Relaxed structures: Pnma NdScO3(100) on I-42d CuInS2(110)

2 cells of NdScO3(100) on 2 of CuInS2(110), with [010] along [1-10]; the film is strained by −0.4% and −2.9% in the plane and +1.0% along its normal. The learned potential PET-MAD placed the film on the substrate, for up to three pairs of terminations. DFT then relaxed up to 6 Å on each side of the interface, with the rest of the substrate held and the rest of the film rigid, and the same atoms of each slab alone.

The interface (24 Cu, 24 In, 28 Nd, 84 O, 48 S and 28 Sc atoms), relaxed in r2SCAN+rVV10:
236
Lattice="4.4591 6.3681 0 -9.0945 6.3681 0 0 0 56" pbc="T T F"
S 1.046 3.769 6.678
S -1.272 10.137 6.678
S -1.075 0.843 6.802
S -3.393 7.211 6.802
In -5.427 5.997 7.411
In 1.35 5.997 7.411
Cu -0.854 2.984 7.478
Cu -3.172 9.352 7.478
Cu -4.719 3.312 8.66
Cu 2.058 3.312 8.66
S -2.435 3.916 8.747
S -4.753 10.284 8.747
In -9.027 6.399 8.828
In -2.251 6.399 8.828
S -6.765 7.344 8.967
S 0.012 7.344 8.967
S -5.639 4.064 10.653
S 1.138 4.064 10.653
In -1.183 3.179 10.762
Cu -5.688 6.367 10.762
Cu 1.089 6.367 10.762
In -3.501 9.547 10.762
S -3.504 7.072 10.887
S 3.273 7.072 10.887
S -6.908 7.072 12.599
S -0.131 7.072 12.599
Cu 0 0 12.712
In -4.547 3.184 12.712
In 2.229 3.184 12.712
Cu -2.318 6.368 12.712
S -2.231 4.072 12.825
S -4.549 10.441 12.825
S -1.072 0.888 14.543
S -3.39 7.256 14.543
Cu -1.159 3.184 14.655
In -5.706 6.368 14.655
In 1.071 6.368 14.655
Cu -3.477 9.552 14.655
S 1.028 3.888 14.768
S -1.29 10.256 14.768
S -2.36 3.888 16.486
S -4.678 10.256 16.486
In 0 0 16.599
Cu -4.547 3.184 16.599
Cu 2.23 3.184 16.599
In -2.318 6.368 16.599
S -6.778 7.256 16.712
S -0.001 7.257 16.712
S -5.619 4.072 18.43
S 1.157 4.073 18.43
In -1.159 3.184 18.542
Cu -5.706 6.368 18.542
Cu 1.071 6.368 18.542
In -3.477 9.552 18.542
S -3.519 7.072 18.655
S 3.257 7.072 18.655
S -6.908 7.072 20.373
S -0.131 7.072 20.373
Cu 0 0 20.486
In -4.547 3.184 20.486
In 2.23 3.184 20.486
Cu -2.318 6.368 20.486
S -2.231 4.072 20.599
S -4.549 10.441 20.599
S -1.072 0.888 22.316
S -3.39 7.256 22.316
Cu -1.159 3.184 22.429
In -5.706 6.368 22.429
In 1.071 6.368 22.429
Cu -3.477 9.552 22.429
S 1.028 3.888 22.542
S -1.29 10.256 22.542
S -2.382 3.887 24.229
Cu -0.084 9.504 24.342
S -4.661 10.222 24.274
Cu 2.228 3.241 24.405
In -2.309 6.368 24.358
In -4.613 12.694 24.356
S 0.008 7.237 24.512
S -6.792 7.317 24.46
S -5.73 4.151 26.03
In -1.025 3.151 26.159
S 1.214 4.149 26.26
Cu -5.774 6.435 26.313
S -3.493 7.019 26.449
S 3.231 7.071 26.404
In -3.518 9.479 26.372
Cu 0.961 6.43 26.483
Cu -8.713 6.203 27.672
Cu -1.73 6.408 27.762
In -4.354 3.739 27.971
S -1.968 4.171 28.209
S -6.761 7.035 28.266
S 0.101 7.563 28.309
S -4.62 10.458 28.318
In 1.839 3.138 28.482
O -4.655 5.14 29.588
O 0.106 2.425 29.728
O 1.83 4.93 29.745
O -2.743 8.314 29.899
Nd 2.361 7.407 30.252
Nd -2.309 10.571 30.359
O -6.22 8.744 30.651
O -1.794 5.6 30.835
Sc -7.849 7.54 30.844
Sc -1.164 7.483 30.797
Sc -3.293 4.304 30.908
Nd -4.476 7.298 30.899
Sc -5.688 10.64 30.91
O 4.142 6.2 30.971
Nd 0.05 4.307 31.148
O -0.408 9.353 31.077
O -2.092 2.874 31.8
O 0.664 6.798 31.811
O -6.692 6.088 31.851
O -3.97 10.117 31.962
O 0.632 2.007 32.589
O 2.39 4.552 32.607
O -3.949 5.18 32.573
O -2.063 7.768 32.654
O -4.93 7.779 33.333
Nd 0.061 8.99 33.376
Nd -4.404 12.181 33.367
O -0.389 4.6 33.48
Sc -1.025 2.651 33.686
Sc -5.571 5.863 33.663
Sc 1.222 5.882 33.676
Sc -3.344 9.037 33.651
Nd -2.231 5.911 34.048
O 2.837 7.092 33.963
O -1.747 10.307 33.963
Nd -6.763 9.077 34.062
O -2.625 3.272 34.858
O -7.154 6.493 34.858
O 0.085 7.155 34.865
O -4.473 10.338 34.866
O 0.131 2.373 35.439
O 1.854 4.886 35.447
O -4.416 5.557 35.439
O -2.693 8.07 35.447
Nd 2.261 7.492 36.289
Nd -2.287 10.676 36.289
O -1.744 5.569 36.382
O -6.291 8.753 36.382
Sc -3.305 4.275 36.62
Sc -7.853 7.459 36.62
Sc -1.078 7.46 36.621
Sc -5.625 10.644 36.621
Nd 0.134 4.239 36.946
O 4.141 6.165 36.859
Nd -4.413 7.423 36.946
O -0.406 9.349 36.859
O -2.189 2.989 37.79
O -6.736 6.173 37.79
O 0.539 6.844 37.787
O -4.008 10.028 37.787
O 0.585 2.072 38.377
O 2.314 4.582 38.375
O -3.963 5.256 38.377
O -2.233 7.767 38.375
Nd 0.092 9.014 39.221
Nd -4.456 12.198 39.221
O -0.363 4.572 39.306
O -4.91 7.756 39.306
Sc -1.033 2.681 39.544
Sc -5.58 5.865 39.544
Sc 1.197 5.866 39.546
Sc -3.35 9.05 39.546
O 2.759 7.159 39.784
O -1.788 10.343 39.784
Nd -2.243 5.901 39.876
Nd -6.79 9.085 39.876
O -2.649 3.291 40.719
O -7.196 6.475 40.719
O 0.083 7.152 40.724
O -4.464 10.335 40.724
O 0.131 2.373 41.295
O 1.854 4.886 41.303
O -4.416 5.557 41.295
O -2.693 8.07 41.303
Nd 2.261 7.492 42.145
Nd -2.287 10.676 42.145
O -1.744 5.569 42.238
O -6.291 8.753 42.238
Sc -3.305 4.275 42.476
Sc -7.853 7.459 42.476
Sc -1.078 7.46 42.477
Sc -5.625 10.644 42.477
O 4.141 6.165 42.715
O -0.406 9.349 42.715
Nd 0.134 4.239 42.802
Nd -4.413 7.423 42.802
O -2.189 2.989 43.645
O -6.736 6.173 43.645
O 0.539 6.844 43.643
O -4.008 10.028 43.643
O 0.585 2.072 44.233
O 2.314 4.582 44.231
O -3.963 5.256 44.233
O -2.233 7.767 44.231
Nd 0.095 9.018 45.079
Nd -4.453 12.202 45.079
O -0.381 4.605 45.257
O -4.929 7.789 45.257
Sc -1.02 2.672 45.434
Sc -5.567 5.856 45.434
Sc 1.216 5.869 45.435
Sc -3.331 9.053 45.435
O 2.775 7.143 45.639
O -1.772 10.327 45.639
Nd -2.278 5.936 45.789
Nd -6.825 9.12 45.789
O -2.626 3.357 46.586
O -7.174 6.541 46.586
O 0.022 7.147 46.586
O -4.525 10.331 46.586
O 0.132 2.329 47.175
O 1.934 4.908 47.18
O -4.415 5.514 47.175
O -2.614 8.092 47.18
Nd 2.346 7.441 48.153
Nd -2.202 10.625 48.153
Sc -3.229 4.11 48.334
Sc -7.776 7.294 48.334
Sc -0.892 7.454 48.335
Sc -5.439 10.638 48.335
O -1.92 5.683 48.366
O -6.467 8.867 48.366
Nd 0.042 4.31 48.654
Nd -4.505 7.494 48.654
O 4.158 6.175 48.759
O -0.389 9.359 48.759
O -1.79 3.074 49.292
O -6.337 6.258 49.292
O 0.578 6.459 49.291
O -3.969 9.643 49.291

The strained slab of Pnma NdScO3(100) alone (28 Nd, 84 O and 28 Sc atoms), relaxed in r2SCAN+rVV10:
140
Lattice="4.4591 6.3681 0 -9.0945 6.3681 0 0 0 33.6" pbc="T T F"
O -0.232 2.322 7.137
O 1.828 5.265 7.137
O -4.78 5.506 7.137
O -2.719 8.45 7.137
O -1.7 5.543 7.648
O -6.247 8.727 7.648
Nd 2.409 7.411 7.802
Nd -2.139 10.595 7.8
Sc -3.349 4.463 8.056
Sc -1.249 7.463 8.059
Sc -7.896 7.646 8.056
O -0.254 9.276 8.111
Sc -5.796 10.646 8.058
O -4.799 12.459 8.109
Nd 0.075 4.3 8.288
Nd -4.472 7.484 8.289
O -2.197 3.008 9.205
O -6.744 6.192 9.205
O 0.51 6.878 9.204
O -4.037 10.062 9.204
O 0.622 2.044 9.814
O 2.379 4.56 9.815
O -3.926 5.228 9.814
O -2.169 7.744 9.815
Nd 0.164 8.986 10.562
Nd -4.382 12.17 10.562
O -0.4 4.631 10.697
O -4.947 7.815 10.697
Sc -1.023 2.7 10.932
Sc -5.571 5.884 10.932
Sc 1.198 5.881 10.932
Sc -3.349 9.065 10.933
O 2.831 7.114 11.117
O -1.717 10.298 11.117
Nd -2.234 5.919 11.32
Nd -6.782 9.104 11.32
O -2.615 3.283 12.133
O -7.162 6.467 12.134
O 0.101 7.185 12.127
O -4.447 10.369 12.127
O 0.141 2.386 12.691
O 1.864 4.9 12.699
O -4.406 5.571 12.691
O -2.683 8.084 12.699
Nd 2.271 7.506 13.541
Nd -2.277 10.69 13.541
O -1.734 5.582 13.634
O -6.281 8.767 13.634
Sc -3.295 4.289 13.872
Sc -7.843 7.473 13.872
Sc -1.068 7.474 13.873
Sc -5.615 10.658 13.873
O 4.151 6.179 14.111
O -0.396 9.363 14.111
Nd 0.144 4.253 14.198
Nd -4.403 7.437 14.198
O -2.179 3.003 15.041
O -6.726 6.187 15.041
O 0.549 6.858 15.039
O -3.998 10.042 15.039
O 0.595 2.086 15.629
O 2.324 4.596 15.627
O -3.953 5.27 15.629
O -2.224 7.78 15.627
Nd 0.102 9.028 16.473
Nd -4.446 12.212 16.473
O -0.353 4.586 16.558
O -4.9 7.77 16.558
Sc -1.023 2.695 16.796
Sc -5.57 5.879 16.796
Sc 1.207 5.88 16.798
Sc -3.34 9.064 16.798
O 2.769 7.173 17.036
O -1.778 10.357 17.036
Nd -2.233 5.915 17.128
Nd -6.78 9.099 17.128
O -2.639 3.305 17.971
O -7.186 6.489 17.971
O 0.093 7.165 17.976
O -4.454 10.349 17.976
O 0.141 2.386 18.547
O -4.406 5.571 18.547
O 1.864 4.9 18.555
O -2.683 8.084 18.555
Nd 2.271 7.506 19.397
Nd -2.277 10.69 19.397
O -1.734 5.582 19.49
O -6.281 8.767 19.49
Sc -3.295 4.289 19.728
Sc -7.843 7.473 19.728
Sc -1.068 7.474 19.729
Sc -5.615 10.658 19.729
O 4.151 6.179 19.967
O -0.396 9.363 19.967
Nd 0.144 4.253 20.054
Nd -4.403 7.437 20.054
O -2.179 3.003 20.897
O -6.726 6.187 20.897
O 0.549 6.858 20.895
O -3.998 10.042 20.895
O 0.595 2.086 21.484
O 2.324 4.596 21.483
O -3.953 5.27 21.484
O -2.224 7.78 21.483
Nd 0.104 9.032 22.331
Nd -4.443 12.216 22.331
O -0.372 4.619 22.509
O -4.919 7.803 22.509
Sc -1.01 2.686 22.686
Sc -5.557 5.87 22.686
Sc 1.226 5.883 22.687
Sc -3.321 9.067 22.687
O 2.785 7.157 22.891
O -1.763 10.341 22.891
Nd -2.268 5.95 23.041
Nd -6.815 9.134 23.041
O -2.617 3.371 23.838
O -7.164 6.555 23.838
O 0.032 7.161 23.838
O -4.515 10.345 23.838
O 0.142 2.343 24.427
O 1.944 4.922 24.432
O -4.405 5.527 24.427
O -2.604 8.106 24.432
Nd 2.356 7.455 25.405
Nd -2.192 10.639 25.405
Sc -3.219 4.124 25.586
O -1.91 5.697 25.618
Sc -7.766 7.308 25.586
Sc -0.882 7.468 25.587
O -6.457 8.881 25.618
Sc -5.429 10.652 25.587
Nd 0.052 4.324 25.905
Nd -4.495 7.508 25.905
O 4.168 6.189 26.011
O -0.38 9.373 26.011
O -1.78 3.088 26.544
O -6.327 6.272 26.544
O 0.588 6.473 26.543
O -3.959 9.657 26.543
